Relaxed crystal structures

NdAuSb2 (P4/nmm), relaxed in r2SCAN+rVV10:
{"group": "P4/nmm", "origin": 2, "cell": {"a": 4.394, "c": 10.418}, "sites": [["Nd", "2c", 0.25, 0.25, 0.2555], ["Au", "2a", 0.75, 0.25, 0], ["Sb", "2b", 0.75, 0.25, 0.5], ["Sb", "2c", 0.25, 0.25, 0.8258]]}

LaPdSb2 (P4/nmm), relaxed in PBEsol:
{"group": "P4/nmm", "origin": 2, "cell": {"a": 4.468, "c": 9.937}, "sites": [["La", "2c", 0.25, 0.25, 0.2472], ["Pd", "2a", 0.75, 0.25, 0], ["Sb", "2b", 0.75, 0.25, 0.5], ["Sb", "2c", 0.25, 0.25, 0.8502]]}

TiTcRuSb (P4/nmm), relaxed in r2SCAN+rVV10:
{"group": "P4/nmm", "origin": 2, "cell": {"a": 4.425, "c": 6.252}, "sites": [["Ti", "2c", 0.25, 0.25, 0.2554], ["Ru", "2a", 0.75, 0.25, 0], ["Tc", "2b", 0.75, 0.25, 0.5], ["Sb", "2c", 0.25, 0.25, 0.7488]]}

TiReOsSb (P4/nmm), relaxed in r2SCAN+rVV10:
{"group": "P4/nmm", "origin": 2, "cell": {"a": 4.449, "c": 6.294}, "sites": [["Ti", "2c", 0.25, 0.25, 0.2542], ["Os", "2a", 0.75, 0.25, 0], ["Re", "2b", 0.75, 0.25, 0.5], ["Sb", "2c", 0.25, 0.25, 0.7476]]}

HfTcRuSb (P4/nmm), relaxed in r2SCAN+rVV10:
{"group": "P4/nmm", "origin": 2, "cell": {"a": 4.53, "c": 6.391}, "sites": [["Hf", "2c", 0.25, 0.25, 0.2479], ["Ru", "2a", 0.75, 0.25, 0], ["Tc", "2b", 0.75, 0.25, 0.5], ["Sb", "2c", 0.25, 0.25, 0.7418]]}

TiTcOsSb (P4/nmm), relaxed in r2SCAN+rVV10:
{"group": "P4/nmm", "origin": 2, "cell": {"a": 4.434, "c": 6.276}, "sites": [["Ti", "2c", 0.25, 0.25, 0.2528], ["Os", "2a", 0.75, 0.25, 0], ["Tc", "2b", 0.75, 0.25, 0.5], ["Sb", "2c", 0.25, 0.25, 0.7435]]}

MgRuRhSb (P4/nmm), relaxed in r2SCAN+rVV10:
{"group": "P4/nmm", "origin": 2, "cell": {"a": 4.433, "c": 6.22}, "sites": [["Mg", "2c", 0.25, 0.25, 0.2538], ["Ru", "2a", 0.75, 0.25, 0], ["Rh", "2b", 0.75, 0.25, 0.5], ["Sb", "2c", 0.25, 0.25, 0.7595]]}

TiTcRuSb (F-43m), relaxed in r2SCAN+rVV10:
{"group": "F-43m", "cell": {"a": 6.254}, "sites": [["Sb", "4a", 0, 0, 0], ["Ti", "4b", 0.5, 0.5, 0.5], ["Ru", "4c", 0.25, 0.25, 0.25], ["Tc", "4d", 0.75, 0.75, 0.75]]}

TiTcRuSb (P42/mmc), relaxed in r2SCAN+rVV10:
{"group": "P4_2/mmc", "cell": {"a": 4.42, "c": 6.264}, "sites": [["Ti", "2c", 0, 0.5, 0], ["Sb", "2d", 0, 0.5, 0.5], ["Tc", "2e", 0, 0, 0.25], ["Ru", "2f", 0.5, 0.5, 0.25]]}

TiTcRuSb (P4mm), relaxed in r2SCAN+rVV10:
{"group": "P4mm", "cell": {"a": 3.175, "c": 6.174}, "sites": [["Ti", "1a", 0, 0, 0], ["Sb", "1a", 0, 0, 0.4927], ["Tc", "1b", 0.5, 0.5, 0.2421], ["Ru", "1b", 0.5, 0.5, 0.7536]]}
